Relaxed point defects in TlIn5GaF3O9 (P1)

Each is one defect in a periodic cell, named by the atoms that it adds and removes. Nearby atoms may have rearranged, and its site needn't be the most stable one. Unless it was free, the lattice is the bulk crystal's, which may come from another functional.

One F vacancy (F11Ga4In20O36Tl4, charge +1), loosely relaxed in r2SCAN+rVV10:
75
Lattice="7.2089 1.1342 -6.0627 0.0121 -7.2986 6.0618 -3.3323 -11.1952 -6.0633" pbc="T T T"
In 1.792 -11.122 -9.507
O 4.148 -7.963 -8.469
O 5.135 -5.376 -8.395
In 3.09 -14.375 -7.839
O 2.897 -10.39 -7.777
In 2.136 -8.254 -7.78
O 5.536 -2.252 -6.864
O 0.249 -8.465 -6.848
Tl -0.255 -12.827 -6.687
Tl 4.982 -6.658 -6.662
O 2.684 -6.768 -6.272
O 3.625 -13.006 -6.201
Ga 2.905 -11.219 -6.072
F 4.804 -10.47 -6.038
F -1.54 -10.344 -5.988
F 3.821 -4.225 -6.038
O 1.114 -11.443 -5.507
F 2.532 -9.318 -5.315
In 0.21 -9.289 -4.958
In 5.474 -3.103 -4.984
In 1.065 -15.442 -4.95
O -0.307 -13.772 -4.715
O -1.295 -7.652 -4.707
O 4.975 -7.63 -4.705
O 4.018 -1.383 -4.73
F -2.821 -11.506 -4.116
F 3.401 -11.521 -4.079
F 2.447 -5.39 -4.094
In -2.223 -13.759 -3.983
In 3.051 -7.61 -3.992
In 4.041 -13.689 -3.937
O 2.057 -14.069 -3.515
In 0.834 -12.294 -3.457
In -0.133 -6.126 -3.453
In 6.107 -6.114 -3.466
O 1.056 -7.866 -3.44
O 6.321 -1.674 -3.444
O -0.111 -10.375 -3.264
O 5.152 -4.189 -3.282
O 0.824 -16.526 -3.243
O -2.087 -15.24 -2.365
O 3.185 -9.078 -2.353
O 2.244 -2.917 -2.385
O -1.104 -12.701 -2.349
O 4.189 -6.525 -2.335
O 3.172 -0.353 -2.344
In -1.969 -10.817 -2.155
In 3.296 -4.652 -2.167
In -1.025 -16.97 -2.128
In 4.278 -10.784 -2.138
In 0.212 -3.228 -1.756
O 1.924 -11.526 -1.729
In 1.169 -9.378 -1.723
O 0.959 -5.338 -1.72
O -0.724 -9.601 -0.8
O 4.576 -3.456 -0.782
Tl -1.247 -13.955 -0.6
Tl 4.014 -7.751 -0.607
O 1.698 -7.898 -0.178
O 0.76 -1.789 -0.199
Ga 0.015 -0.112 -0.072
Ga 1.94 -12.336 -0.02
Ga 0.943 -6.17 -0.018
F 2.857 -5.418 0.032
O 0.159 -12.59 0.566
O -0.839 -6.401 0.554
O 5.505 -6.223 0.614
F 1.556 -10.449 0.76
F 0.589 -4.292 0.779
In -0.765 -10.418 1.097
F 1.425 -6.503 2.001
In 2.086 -8.716 2.052
O 0.099 -8.986 2.642
O -1.081 -11.508 2.79
O -0.042 -6.438 4.393
